Relaxed structures from a DFT study of these cases:
- bis(tert-butylimido)bis(dimethylamido)molybdenum adsorbed on a full inhibitor layer of butanethiol (bound by BuSH → C4H9* + S* + ½ H2; 2.7 per nm²) on bare W(110)
- the reaction Mo(NtBu)2(NMe2)2 → Mo(NtBu)2(NMe2)* + NMe2* (Mo(NtBu)2(NMe2)2 = bis(tert-butylimido)bis(dimethylamido)molybdenum) at a full inhibitor layer of butanethiol (bound by BuSH → C4H9* + S* + ½ H2; 2.7 per nm²) on bare W(110)
- the reaction [S]* + Mo(NtBu)2(NMe2)2 → NMe2* + [S]Mo(NtBu)2(NMe2)* (Mo(NtBu)2(NMe2)2 = bis(tert-butylimido)bis(dimethylamido)molybdenum) at a full inhibitor layer of butanethiol (bound by BuSH → C4H9* + S* + ½ H2; 2.7 per nm²) on bare W(110)
- the reaction Mo(NtBu)2(NMe2)2 → Mo(NtBu)(NMe2)2* + NtBu* (Mo(NtBu)2(NMe2)2 = bis(tert-butylimido)bis(dimethylamido)molybdenum) at a full inhibitor layer of butanethiol (bound by BuSH → C4H9* + S* + ½ H2; 2.7 per nm²) on bare W(110)
- bis(tert-butylimido)bis(dimethylamido)molybdenum adsorbed on a full inhibitor layer of butanethiol (bound by BuSH → C4H9* + S* + ½ H2; 2.7 per nm²), less one molecule per cell, on bare W(110)
- the reaction Mo(NtBu)2(NMe2)2 → Mo(NtBu)2(NMe2)* + NMe2* (Mo(NtBu)2(NMe2)2 = bis(tert-butylimido)bis(dimethylamido)molybdenum) at a full inhibitor layer of butanethiol (bound by BuSH → C4H9* + S* + ½ H2; 2.7 per nm²), less one molecule per cell, on bare W(110)

They can include metastable forms and reference structures, such as a clean host or a free molecule. Learned potentials proposed many of the starting structures, and made any amorphous part.

A slab (C16H36S4W84), relaxed in r2SCAN+rVV10 with the first 42 atoms held:
140
Lattice="12.9382 0 0 -5.9863 11.47 0 0 0 25" pbc="T T F"
W 3.862 0.273 6
W 11.586 0.819 6
W 6.373 1.365 6
W 1.159 1.912 6
W 8.883 2.458 6
W 3.669 3.004 6
W -1.545 3.55 6
W 6.179 4.096 6
W 0.965 4.643 6
W 8.69 5.189 6
W 3.476 5.735 6
W -1.738 6.281 6
W 5.986 6.827 6
W 0.772 7.374 6
W 8.497 7.92 6
W 3.283 8.466 6
W -1.931 9.012 6
W 5.793 9.558 6
W 0.579 10.104 6
W -4.635 10.651 6
W 3.09 11.197 6
W 0 0 8.235
W 7.724 0.546 8.235
W 2.51 1.092 8.235
W 10.235 1.639 8.235
W 5.021 2.185 8.235
W -0.193 2.731 8.235
W 7.531 3.277 8.235
W 2.317 3.823 8.235
W 10.042 4.37 8.235
W 4.828 4.916 8.235
W -0.386 5.462 8.235
W 7.338 6.008 8.235
W 2.124 6.554 8.235
W -3.09 7.101 8.235
W 4.635 7.647 8.235
W -0.579 8.193 8.235
W 7.145 8.739 8.235
W 1.931 9.285 8.235
W -3.283 9.832 8.235
W 4.441 10.378 8.235
W -0.772 10.924 8.235
W -1.569 3.564 10.429
W 3.438 5.73 10.445
W 5.955 6.82 10.437
W 3.871 0.272 10.478
W 11.604 0.815 10.47
W 6.386 1.369 10.459
W 1.159 1.907 10.472
W 8.913 2.46 10.458
W 3.663 2.987 10.498
W 6.172 4.099 10.485
W 0.964 4.638 10.461
W 8.674 5.205 10.524
W -1.759 6.272 10.514
W 0.761 7.381 10.469
W 8.487 7.909 10.489
W 3.271 8.467 10.461
W -1.944 9.008 10.479
W 5.812 9.574 10.482
W 0.589 10.108 10.457
W -4.615 10.673 10.518
W 3.114 11.195 10.47
W -0.198 2.785 12.55
W 7.763 0.512 12.605
W 7.557 3.154 12.615
W 4.75 4.957 12.6
W -0.424 5.46 12.629
W 2.162 6.562 12.649
W 4.656 7.664 12.597
W -0.507 8.284 12.647
W 7.121 8.656 12.598
W 1.974 9.246 12.631
W 4.472 10.383 12.631
W -0.762 10.926 12.58
W 10.243 1.59 12.669
W 5.061 2.223 12.721
W 2.269 3.887 12.748
W 7.302 5.966 12.744
W -3.325 9.788 12.738
W 0.055 0.015 12.76
W 2.678 1.157 12.77
W 10.046 4.215 12.823
W -3.076 7.093 12.761
S 6.101 4.012 14.339
S 0.932 1.766 14.378
S -1.198 6.922 14.416
C -5.051 9.868 14.365
H 5.237 1.4 14.485
S 8.917 5.717 14.462
C 4.12 1.119 14.591
H 10.745 1.826 14.633
C 2.417 5.194 14.648
H 2.354 6.345 14.624
C 10.225 2.847 14.69
H 7.277 8.975 14.693
H -2.806 9.843 14.681
H 7.198 10.721 14.677
H 4.304 0.045 14.81
H 11.059 3.426 15.115
H 3.425 5.104 15.079
C -3.809 9.964 15.239
H 0.403 4.671 15.288
H 8.431 1.888 15.412
H -3.739 10.979 15.639
H 3.636 2.872 15.737
C 1.393 4.821 15.733
C 9.147 2.648 15.755
C 3.789 1.805 15.925
H 8.572 3.568 15.899
H -3.765 7.934 15.941
H 1.672 3.858 16.173
H 2.842 1.425 16.322
H 1.039 6.837 16.387
C -3.721 8.94 16.366
H 5.833 2.002 16.561
H -1.564 9.023 16.557
C 1.279 5.867 16.839
H 10.335 1.311 16.957
C 4.887 1.626 16.968
H -4.607 9.061 16.999
C 9.735 2.219 17.096
H 5.038 0.557 17.157
C -2.452 9.115 17.188
H 2.251 5.986 17.332
H 10.429 2.995 17.442
H -0.773 5.441 17.375
H -2.428 10.096 17.67
H 8.005 1.154 17.853
C 0.208 5.496 17.855
H -2.383 8.355 17.967
C 8.66 1.978 18.147
H 4.45 3.424 18.093
C 4.568 2.351 18.268
H 8.036 2.867 18.273
H 0.412 4.52 18.304
H 3.636 1.984 18.706
H 0.146 6.229 18.661
H 5.36 2.219 19.006
H 9.097 1.733 19.117

A slab (C28H66MoN4S4W84), relaxed in r2SCAN+rVV10 with the first 42 atoms held:
187
Lattice="12.9382 0 0 -5.9863 11.47 0 0 0 30" pbc="T T F"
W 3.862 0.273 6
W 11.586 0.819 6
W 6.373 1.365 6
W 1.159 1.912 6
W 8.883 2.458 6
W 3.669 3.004 6
W -1.545 3.55 6
W 6.179 4.096 6
W 0.965 4.643 6
W 8.69 5.189 6
W 3.476 5.735 6
W -1.738 6.281 6
W 5.986 6.827 6
W 0.772 7.374 6
W 8.497 7.92 6
W 3.283 8.466 6
W -1.931 9.012 6
W 5.793 9.558 6
W 0.579 10.104 6
W -4.635 10.651 6
W 3.09 11.197 6
W 0 0 8.235
W 7.724 0.546 8.235
W 2.51 1.092 8.235
W 10.235 1.639 8.235
W 5.021 2.185 8.235
W -0.193 2.731 8.235
W 7.531 3.277 8.235
W 2.317 3.823 8.235
W 10.042 4.37 8.235
W 4.828 4.916 8.235
W -0.386 5.462 8.235
W 7.338 6.008 8.235
W 2.124 6.554 8.235
W -3.09 7.101 8.235
W 4.635 7.647 8.235
W -0.579 8.193 8.235
W 7.145 8.739 8.235
W 1.931 9.285 8.235
W -3.283 9.832 8.235
W 4.441 10.378 8.235
W -0.772 10.924 8.235
W -1.57 3.555 10.424
W 3.454 5.763 10.449
W 5.943 6.829 10.437
W 0.77 7.383 10.446
W 3.874 0.279 10.476
W 11.588 0.802 10.498
W 6.396 1.378 10.468
W 1.153 1.902 10.481
W 8.904 2.429 10.476
W 3.66 2.989 10.484
W 6.171 4.089 10.455
W 0.962 4.639 10.455
W 8.669 5.204 10.486
W -1.75 6.272 10.493
W 8.492 7.914 10.467
W 3.285 8.476 10.483
W -1.939 9.016 10.454
W 5.786 9.53 10.512
W 0.612 10.142 10.47
W -4.623 10.672 10.515
W 3.125 11.201 10.495
W -0.227 2.79 12.537
W -0.764 10.926 12.536
W 7.571 3.163 12.603
W 4.745 4.953 12.556
W -0.416 5.492 12.621
W 2.175 6.538 12.628
W -0.482 8.293 12.579
W 7.159 8.67 12.58
W 2.035 9.22 12.615
W 5.031 2.228 12.719
W 2.253 3.902 12.707
W 7.315 5.968 12.651
W -3.056 7.137 12.701
W -3.304 9.819 12.728
W 0.041 -0.001 12.754
W 7.738 0.526 12.846
W 2.644 1.193 12.759
W 10.195 1.6 12.753
W 10.061 4.252 12.751
W 4.47 10.366 12.785
W 4.736 7.626 13.252
S 0.877 1.711 14.346
S 6.104 4.026 14.271
S 8.945 5.743 14.339
S -1.227 7.009 14.361
C -5.001 9.849 14.383
H 5.002 1.493 14.597
C 2.267 5.162 14.639
C 3.871 1.486 14.686
H 10.568 1.985 14.661
C 10.582 3.15 14.654
H 2.671 6.207 14.68
H 7.355 8.935 14.686
H -2.744 9.95 14.655
H 7.231 10.675 14.706
H -1.286 3.322 14.82
H 1.745 8.182 14.85
H 3.741 0.434 14.934
N 7.454 0.274 15.031
H 3.161 4.664 15.03
N 5.002 7.281 14.976
H 0.439 9.886 14.994
H 0.325 4.393 15.242
C -3.748 9.965 15.239
Mo 3.372 10.832 15.239
H -0.587 11.29 15.216
C 0.381 10.856 15.473
H 8.058 2.213 15.56
C 1.098 5.054 15.642
H 0.614 6.028 15.693
H -3.737 10.965 15.681
H 8.881 3.866 15.847
C 7.362 1.46 15.894
H 6.358 1.888 15.868
C 3.577 2.304 15.947
H 2.567 2.709 15.922
H 7.528 7.069 15.89
H -3.573 7.921 15.868
C 1.817 8.261 15.943
H 4.258 3.16 15.987
C 9.9 3.5 15.991
H 6.881 5.442 16.118
H -2.001 5.38 16.161
C 5.423 7.057 16.344
H 2.315 7.355 16.288
H 0.796 8.253 16.349
C -3.56 8.912 16.326
H -1.407 9.026 16.422
N 2.541 9.424 16.365
N 10.302 0.096 16.543
C 6.825 6.473 16.457
H 6.189 9.05 16.527
H -1 2.213 16.58
H 9.814 2.589 16.575
H 4.493 5.129 16.615
H 0.385 10.742 16.562
H 0.016 0.805 16.807
C -2.265 4.535 16.8
H 7.583 1.181 16.933
H -4.417 8.967 17.006
H -1.317 4.1 17.126
C 1.43 4.607 17.083
C 4.506 6.102 17.104
C 5.493 8.395 17.052
H 4.534 8.89 17.064
C -2.262 9.093 17.098
H 4.684 0.918 17.174
C 3.747 1.482 17.228
H 1.03 3.602 17.245
H 2.506 4.515 17.21
H 3.487 6.468 17.186
H 2.947 0.734 17.278
C -0.728 1.44 17.289
H 7.117 6.505 17.508
H -2.222 10.059 17.606
C 11.02 0.583 17.721
H 8.981 5.541 17.684
H -2.147 8.307 17.848
C 2.366 9.554 17.803
C 9.895 5.041 18.006
H -0.177 5.733 18.026
H 4.892 5.967 18.117
H 5.846 8.249 18.074
H 1.297 9.58 18.06
H 6.445 10.426 18.068
H -0.268 1.906 18.165
H 9.403 2.037 18.155
C 0.887 5.537 18.164
H 1.396 6.503 18.152
H 2.836 10.456 18.174
H 2.789 8.684 18.327
C 3.742 2.309 18.508
H 4.503 3.094 18.468
H -2.458 5.759 18.587
C 5.638 10.935 18.585
C 10.052 1.333 18.664
H 2.778 2.793 18.671
H 9.611 4.229 18.679
H 4.896 10.207 18.904
H 9.419 0.622 19.198
H 1.024 5.108 19.161
H 3.952 1.685 19.379
H 10.631 1.882 19.41
H 6.056 11.408 19.478

A slab (C16H36S4W84), relaxed in r2SCAN+rVV10 with the first 42 atoms held:
140
Lattice="12.9382 0 0 -5.9863 11.47 0 0 0 25" pbc="T T F"
W 3.862 0.273 6
W 11.586 0.819 6
W 6.373 1.365 6
W 1.159 1.912 6
W 8.883 2.458 6
W 3.669 3.004 6
W -1.545 3.55 6
W 6.179 4.096 6
W 0.965 4.643 6
W 8.69 5.189 6
W 3.476 5.735 6
W -1.738 6.281 6
W 5.986 6.827 6
W 0.772 7.374 6
W 8.497 7.92 6
W 3.283 8.466 6
W -1.931 9.012 6
W 5.793 9.558 6
W 0.579 10.104 6
W -4.635 10.651 6
W 3.09 11.197 6
W 0 0 8.235
W 7.724 0.546 8.235
W 2.51 1.092 8.235
W 10.235 1.639 8.235
W 5.021 2.185 8.235
W -0.193 2.731 8.235
W 7.531 3.277 8.235
W 2.317 3.823 8.235
W 10.042 4.37 8.235
W 4.828 4.916 8.235
W -0.386 5.462 8.235
W 7.338 6.008 8.235
W 2.124 6.554 8.235
W -3.09 7.101 8.235
W 4.635 7.647 8.235
W -0.579 8.193 8.235
W 7.145 8.739 8.235
W 1.931 9.285 8.235
W -3.283 9.832 8.235
W 4.441 10.378 8.235
W -0.772 10.924 8.235
W 8.712 5.17 10.445
W 3.263 8.474 10.443
W 0.565 10.106 10.444
W 3.87 0.262 10.468
W 11.586 0.823 10.476
W 6.371 1.371 10.495
W 1.169 1.907 10.487
W 8.893 2.454 10.458
W 3.69 3.021 10.498
W -1.541 3.545 10.457
W 6.175 4.094 10.525
W 0.98 4.639 10.462
W 3.476 5.76 10.479
W -1.732 6.285 10.469
W 5.978 6.816 10.474
W 0.768 7.369 10.483
W 8.476 7.929 10.468
W -1.944 9.005 10.487
W 5.788 9.552 10.471
W -4.639 10.646 10.489
W 3.084 11.203 10.465
W 7.796 0.498 12.612
W 2.522 1.102 12.628
W 2.386 3.882 12.641
W 10.01 4.344 12.603
W -0.374 5.441 12.633
W 7.436 6.018 12.626
W -3.129 7.094 12.637
W 1.892 9.227 12.606
W 4.439 10.445 12.623
W -0.789 10.905 12.63
W 10.256 1.667 12.714
W -0.204 2.738 12.651
W 7.567 3.284 12.688
W 2.119 6.546 12.721
W 4.554 7.751 12.674
W -0.602 8.229 12.666
W 7.1 8.71 12.663
W -3.362 9.839 12.739
W 6.941 11.425 12.673
W 5.044 2.083 12.788
W 4.838 4.924 12.756
C 9.464 0.351 14.389
S 1.485 2.45 14.384
S 5.917 3.584 14.445
S -1.529 6.663 14.38
S 6.051 6.851 14.374
C 2.808 7.893 14.427
C -5.082 9.958 14.468
H -1.083 10.988 14.591
H 8.385 0.192 14.664
C 4.987 0.661 14.675
H 10.588 2.272 14.659
H 1.679 5.971 14.664
H 2.246 8.849 14.669
H -2.858 10.178 14.72
H 3.962 10.83 14.668
H -5.568 10.953 14.705
H 3.842 8.136 14.755
H 7.153 9.231 14.913
H 3.988 0.871 15.074
C 10.053 1.449 15.266
C 2.268 6.752 15.275
C -3.794 9.875 15.289
H 6.942 1.284 15.423
H -3.627 8.835 15.58
H 11.889 0.479 15.729
H 9.242 2.015 15.735
H 3.106 6.165 15.662
C 6.011 0.851 15.806
H 0.724 10.294 15.817
H 0.5 7.757 15.954
H 1.982 0.337 16.22
C 11.095 0.998 16.276
H -0.803 2.889 16.38
H 0.212 5.305 16.445
C 1.313 7.165 16.387
H 5.621 1.588 16.517
C -3.808 10.775 16.529
C 0.353 11.027 16.546
H 10.641 0.263 16.951
H -0.565 10.593 16.961
H -2.814 10.764 16.984
C 11.679 2.164 17.058
C 0.753 5.961 17.13
H 1.858 7.825 17.071
H 7.082 10.358 17.136
H 8.297 0.162 17.249
C -4.845 10.315 17.546
H 10.905 2.679 17.632
H 1.554 5.377 17.59
C 1.378 11.23 17.653
H -0.488 1.829 17.753
H 0.061 6.268 17.915
H -4.657 9.285 17.858
H 1.612 10.295 18.165
H 7.001 0.47 18.4
H -4.821 10.946 18.436

A slab (C28H66MoN4S4W84), relaxed in r2SCAN+rVV10 with the first 42 atoms held:
187
Lattice="12.9382 0 0 -5.9863 11.47 0 0 0 30" pbc="T T F"
W 3.862 0.273 6
W 11.586 0.819 6
W 6.373 1.365 6
W 1.159 1.912 6
W 8.883 2.458 6
W 3.669 3.004 6
W -1.545 3.55 6
W 6.179 4.096 6
W 0.965 4.643 6
W 8.69 5.189 6
W 3.476 5.735 6
W -1.738 6.281 6
W 5.986 6.827 6
W 0.772 7.374 6
W 8.497 7.92 6
W 3.283 8.466 6
W -1.931 9.012 6
W 5.793 9.558 6
W 0.579 10.104 6
W -4.635 10.651 6
W 3.09 11.197 6
W 0 0 8.235
W 7.724 0.546 8.235
W 2.51 1.092 8.235
W 10.235 1.639 8.235
W 5.021 2.185 8.235
W -0.193 2.731 8.235
W 7.531 3.277 8.235
W 2.317 3.823 8.235
W 10.042 4.37 8.235
W 4.828 4.916 8.235
W -0.386 5.462 8.235
W 7.338 6.008 8.235
W 2.124 6.554 8.235
W -3.09 7.101 8.235
W 4.635 7.647 8.235
W -0.579 8.193 8.235
W 7.145 8.739 8.235
W 1.931 9.285 8.235
W -3.283 9.832 8.235
W 4.441 10.378 8.235
W -0.772 10.924 8.235
W 8.888 2.442 10.443
W -1.537 3.543 10.437
W 3.257 8.481 10.416
W 0.564 10.121 10.427
W 3.876 0.277 10.464
W 11.588 0.823 10.459
W 6.365 1.374 10.499
W 1.169 1.912 10.479
W 3.695 3.027 10.516
W 6.176 4.108 10.532
W 0.981 4.641 10.473
W 8.696 5.188 10.46
W 3.472 5.758 10.485
W -1.733 6.288 10.485
W 5.964 6.813 10.493
W 0.77 7.368 10.475
W 8.47 7.894 10.506
W -1.958 8.997 10.487
W 5.795 9.556 10.46
W -4.63 10.637 10.481
W 3.086 11.205 10.452
W 10.024 4.294 12.529
W 7.801 0.494 12.604
W 2.523 1.116 12.614
W -0.189 2.741 12.64
W -0.408 5.451 12.644
W 4.563 7.756 12.621
W -0.569 8.281 12.614
W 1.924 9.254 12.572
W 4.446 10.415 12.605
W -0.82 10.924 12.646
W 6.956 11.432 12.639
W 10.275 1.625 12.691
W 7.521 3.234 12.666
W 2.394 3.899 12.661
W 2.111 6.576 12.713
W 7.112 8.729 12.659
W -3.362 9.841 12.667
W 5.055 2.083 12.838
W 4.898 4.888 12.81
W 7.497 5.954 12.761
W -3.1 7.064 12.813
S 5.825 6.731 14.331
C 9.506 0.318 14.38
S 1.482 2.441 14.385
S -1.272 6.905 14.411
H 9.474 4.028 14.467
N 8.802 6.11 14.534
C 2.667 7.953 14.469
C -5.13 10.096 14.463
S 6.004 3.54 14.613
H 1.515 6.047 14.614
H 2.27 9.005 14.618
H 3.977 10.78 14.647
H -1.405 10.962 14.597
H -5.702 11.073 14.619
H 8.427 0.177 14.654
C 4.987 0.552 14.703
H 10.702 2.174 14.68
H 3.685 8.014 14.876
H 7.078 9.382 14.896
H 4.082 1.023 15.108
C 9.362 4.911 15.147
C 1.776 6.998 15.223
C 10.129 1.381 15.279
H 0.801 7.473 15.328
H -3.205 9.442 15.314
H -3.462 11.182 15.303
H 8.122 7.92 15.36
H 0.614 9.923 15.375
H 6.991 0.952 15.482
C -3.963 10.226 15.465
H 11.852 0.218 15.712
H -2.625 5.118 15.652
C 8.546 6.982 15.683
C 6.054 0.477 15.802
H 9.335 1.957 15.77
H 8.652 4.496 15.877
H -3.451 7.18 16.216
C 11.156 0.849 16.27
H -0.573 2.637 16.262
C 0.335 10.514 16.255
H 7.845 6.494 16.37
H 3.118 5.882 16.506
H 3.122 3.776 16.625
H 0.864 4.723 16.553
C 2.184 6.449 16.576
H -0.604 10.072 16.611
H 5.718 1.053 16.669
H 6.038 8.143 16.801
H 4.328 7.765 16.933
C -4.424 10.186 16.926
H 10.654 0.185 16.985
C -1.017 1.951 16.987
H 2.35 10.826 16.999
Mo 5.951 3.848 17.1
H 7.852 9.331 17.087
H -5.024 11.082 17.124
C 1.046 5.617 17.157
H 0.121 6.2 17.162
H 2.381 7.301 17.235
H 2.559 2.256 17.295
C 1.397 10.405 17.335
C 3.148 3.155 17.522
C 5.235 7.934 17.506
H -0.205 1.544 17.594
H 11.274 2.527 17.648
N 5.71 5.532 17.552
H 1.575 9.365 17.62
H -2.527 10.908 17.674
H 9.847 4.06 17.791
H -2.712 9.161 17.765
N 4.505 2.781 17.858
C -3.244 10.11 17.882
N 7.311 3.185 17.982
H 9.328 1.519 18.1
H 5.091 8.81 18.144
H 1.25 5.304 18.182
H 1.099 10.95 18.234
H 2.661 3.689 18.347
C 5.587 6.718 18.374
H 7.708 7.204 18.403
C 9.354 4.258 18.742
H 8.892 5.243 18.684
H 3.846 1.099 18.915
H 3.54 6.222 18.904
H -3.558 10.195 18.924
C 4.562 1.922 19.02
C 8.302 3.185 19.036
H 5.561 1.507 19.137
C 8.951 1.798 19.081
C 6.894 7.041 19.109
H 8.222 1.048 19.388
C 4.479 6.455 19.405
H 10.112 4.268 19.529
H 6.765 7.955 19.695
H 9.78 1.789 19.794
H 7.177 6.24 19.789
H 4.295 2.472 19.935
H 4.753 5.606 20.036
H 4.332 7.332 20.04
C 7.622 3.455 20.384
H 7.063 4.389 20.358
H 6.928 2.651 20.63
H 8.373 3.515 21.175

A slab (C18H42NS3W84), relaxed in r2SCAN+rVV10 with the first 42 atoms held:
148
Lattice="12.9382 0 0 -5.9863 11.47 0 0 0 30" pbc="T T F"
W 3.862 0.273 6
W 11.586 0.819 6
W 6.373 1.365 6
W 1.159 1.912 6
W 8.883 2.458 6
W 3.669 3.004 6
W -1.545 3.55 6
W 6.179 4.096 6
W 0.965 4.643 6
W 8.69 5.189 6
W 3.476 5.735 6
W -1.738 6.281 6
W 5.986 6.827 6
W 0.772 7.374 6
W 8.497 7.92 6
W 3.283 8.466 6
W -1.931 9.012 6
W 5.793 9.558 6
W 0.579 10.104 6
W -4.635 10.651 6
W 3.09 11.197 6
W 0 0 8.235
W 7.724 0.546 8.235
W 2.51 1.092 8.235
W 10.235 1.639 8.235
W 5.021 2.185 8.235
W -0.193 2.731 8.235
W 7.531 3.277 8.235
W 2.317 3.823 8.235
W 10.042 4.37 8.235
W 4.828 4.916 8.235
W -0.386 5.462 8.235
W 7.338 6.008 8.235
W 2.124 6.554 8.235
W -3.09 7.101 8.235
W 4.635 7.647 8.235
W -0.579 8.193 8.235
W 7.145 8.739 8.235
W 1.931 9.285 8.235
W -3.283 9.832 8.235
W 4.441 10.378 8.235
W -0.772 10.924 8.235
W -1.55 3.548 10.439
W 0.573 10.113 10.448
W 3.876 0.266 10.458
W 11.581 0.827 10.464
W 6.367 1.359 10.459
W 1.161 1.908 10.48
W 8.874 2.445 10.452
W 3.674 3.005 10.473
W 6.184 4.111 10.484
W 0.971 4.64 10.465
W 8.702 5.214 10.467
W 3.478 5.749 10.502
W -1.735 6.298 10.496
W 5.977 6.825 10.498
W 0.774 7.37 10.486
W 8.481 7.898 10.509
W 3.278 8.468 10.459
W -1.949 9 10.5
W 5.794 9.557 10.471
W -4.624 10.646 10.484
W 3.091 11.195 10.46
W 10.007 4.3 12.53
W 7.793 0.497 12.606
W 2.538 1.094 12.629
W -0.21 2.751 12.636
W 7.525 3.226 12.583
W -0.422 5.46 12.649
W -0.575 8.288 12.648
W 7.142 8.784 12.636
W 1.935 9.241 12.609
W 4.457 10.401 12.628
W 10.26 1.626 12.701
W 5.074 2.157 12.684
W 2.351 3.856 12.651
W 4.812 4.822 12.669
W 2.106 6.551 12.71
W 4.643 7.712 12.721
W -3.323 9.846 12.689
W -0.799 10.934 12.657
W -5.964 11.466 12.657
W 7.405 5.947 12.796
W -3.135 7.077 12.836
C 9.445 0.352 14.393
S 1.429 2.395 14.391
S 5.619 6.2 14.429
S -1.261 6.883 14.439
C 2.725 7.904 14.443
C -5.119 10.1 14.432
N 8.736 6.168 14.545
C 4.907 0.973 14.622
H 10.66 2.221 14.612
H 10.029 4.378 14.57
H 1.661 5.922 14.58
H -5.749 11.041 14.624
H 8.352 0.221 14.657
H 2.242 8.909 14.659
H 3.919 10.836 14.7
H -0.895 11.314 14.684
H 3.763 8.04 14.816
H 7.084 9.334 14.788
H 3.896 1.033 15.043
C 10.036 1.471 15.234
H 6.813 1.88 15.183
C 9.295 4.967 15.169
C 1.995 6.834 15.228
H 7.777 7.847 15.383
H -3.282 9.399 15.407
H -3.467 11.143 15.351
H 8.504 4.284 15.502
H 1.026 7.224 15.549
C -4.015 10.212 15.501
H 9.23 2.095 15.627
C 5.86 1.6 15.657
C 8.362 6.997 15.697
H 11.793 0.453 15.883
H 5.414 2.538 16.009
H 9.918 5.244 16.031
H 3.608 5.652 16.023
H -3.674 7.342 16.219
C 10.994 1.048 16.336
H -0.84 2.909 16.371
C 2.728 6.18 16.393
H 7.754 6.415 16.399
H 1.478 4.416 16.483
H 0.629 11.231 16.465
C 6.151 0.682 16.843
C -4.58 10.222 16.925
H 10.459 0.388 17.03
H -5.299 11.044 17.007
C 11.576 2.248 17.068
C 1.813 5.221 17.143
H 3.087 6.972 17.06
H 7.799 9.3 17.109
H 5.206 0.376 17.303
H 8.014 1.616 17.45
H 0.926 5.736 17.521
H 10.788 2.826 17.558
H -0.647 1.943 17.834
H -2.974 11.348 17.835
C 7.052 1.332 17.885
H -2.733 9.602 17.879
H 2.327 4.764 17.99
C -3.483 10.391 17.966
H 6.594 2.239 18.286
H 7.253 0.659 18.721
H -3.886 10.363 18.98

A molecule (C10H24MoN3S, net moment 1 μB), relaxed in r2SCAN+rVV10:
39
C10H24MoN3S
S -0.12 -1.667 -2.648
Mo -0.714 -0.435 -0.866
C 1.4 -3.277 0.726
C 0.686 -2.108 1.425
C 1.713 -1.073 1.894
C -0.134 -2.626 2.613
N -0.198 -1.53 0.463
H 2.074 -3.767 1.432
H 1.974 -2.912 -0.126
H 0.673 -4.005 0.366
H 1.208 -0.222 2.354
H 2.39 -1.514 2.628
H 2.297 -0.712 1.046
H 0.52 -3.094 3.352
H -0.865 -3.361 2.276
H -0.666 -1.803 3.092
C 2.356 1.603 -1.656
C 1.097 2.15 -0.977
C 1.419 2.635 0.441
C 0.506 3.299 -1.803
N 0.115 1.104 -0.907
H 2.114 1.22 -2.647
H 3.107 2.391 -1.752
H 2.778 0.786 -1.069
H 0.514 2.992 0.935
H 1.84 1.823 1.033
H 2.142 3.452 0.403
H 1.229 4.113 -1.886
H -0.397 3.684 -1.329
H 0.253 2.952 -2.806
C -3.321 1.161 -0.926
N -2.633 -0.1 -0.757
C -3.525 -1.192 -0.42
H -2.613 1.95 -1.168
H -3.86 1.437 -0.009
H -4.06 1.093 -1.734
H -2.964 -2.113 -0.265
H -4.247 -1.365 -1.228
H -4.086 -0.968 0.498
